Relaxed crystal structures

TlTbTe4 (P4/nbm), relaxed in r2SCAN:
{"group": "P4/nbm", "origin": 2, "cell": {"a": 6.857, "c": 8.642}, "sites": [["Tl", "2a", 0.25, 0.25, 0], ["Tb", "2b", 0.25, 0.25, 0.5], ["Te", "8m", 0.1053, 0.8947, 0.2861]]}

KLaTe4 (P4/nbm), relaxed in r2SCAN:
{"group": "P4/nbm", "origin": 2, "cell": {"a": 7.018, "c": 8.914}, "sites": [["K", "2a", 0.25, 0.25, 0], ["La", "2b", 0.25, 0.25, 0.5], ["Te", "8m", 0.109, 0.891, 0.2796]]}

MoTe2 (P63/mmc), relaxed in r2SCAN:
{"group": "P6_3/mmc", "cell": {"a": 3.562, "c": 14.746}, "sites": [["Mo", "2c", "1/3", "2/3", 0.25], ["Te", "4f", "1/3", "2/3", 0.6286]]}

AgAuTe4 (P2/c), relaxed in r2SCAN:
{"group": "P2/c", "cell": {"a": 9.129, "b": 4.606, "c": 14.962, "beta": 145.86}, "sites": [["Au", "2a", 0, 0, 0], ["Ag", "2e", 0, 0.5223, 0.25], ["Te", "4g", 0.293, 0.0383, 0.9999], ["Te", "4g", 0.2803, 0.39, 0.2376]]}

RuOsTe4 (P21/c), relaxed in r2SCAN:
{"group": "P2_1/c", "cell": {"a": 6.439, "b": 6.439, "c": 6.439, "beta": 90.08}, "sites": [["Ru", "2a", 0, 0, 0], ["Os", "2d", 0.5, 0, 0.5], ["Te", "4e", 0.3731, 0.3733, 0.3727], ["Te", "4e", 0.1269, 0.6271, 0.8735]]}

RuOsTe4 (P2/m), relaxed in r2SCAN:
{"group": "P2/m", "cell": {"a": 5.324, "b": 4.053, "c": 6.437, "beta": 90.03}, "sites": [["Ru", "1a", 0, 0, 0], ["Os", "1h", 0.5, 0.5, 0.5], ["Te", "2m", 0.2212, 0, 0.3668], ["Te", "2n", 0.2791, 0.5, 0.8669]]}

PtRuTe4 (Pmn21), relaxed in r2SCAN:
{"group": "Pmn2_1", "cell": {"a": 4.059, "b": 11.482, "c": 6.592}, "sites": [["Ru", "2a", 0, 0.8907, 0.614], ["Pt", "2a", 0, 0.3851, 0.891], ["Te", "2a", 0, 0.983, 0.9791], ["Te", "2a", 0, 0.7637, 0.2779], ["Te", "2a", 0, 0.2462, 0.2143], ["Te", "2a", 0, 0.4782, 0.5076]]}

AgRhTe4 (P21/c), relaxed in r2SCAN:
{"group": "P2_1/c", "cell": {"a": 6.862, "b": 6.674, "c": 6.696, "beta": 88.42}, "sites": [["Rh", "2a", 0, 0, 0], ["Ag", "2d", 0.5, 0, 0.5], ["Te", "4e", 0.3635, 0.3924, 0.3885], ["Te", "4e", 0.1045, 0.6355, 0.8625]]}

PdPtTe4 (P-3m1), relaxed in r2SCAN:
{"group": "P-3m1", "cell": {"a": 4.057, "c": 10.698}, "sites": [["Pd", "1a", 0, 0, 0], ["Pt", "1b", 0, 0, 0.5], ["Te", "2d", "1/3", "2/3", 0.1277], ["Te", "2d", "1/3", "2/3", 0.6276]]}
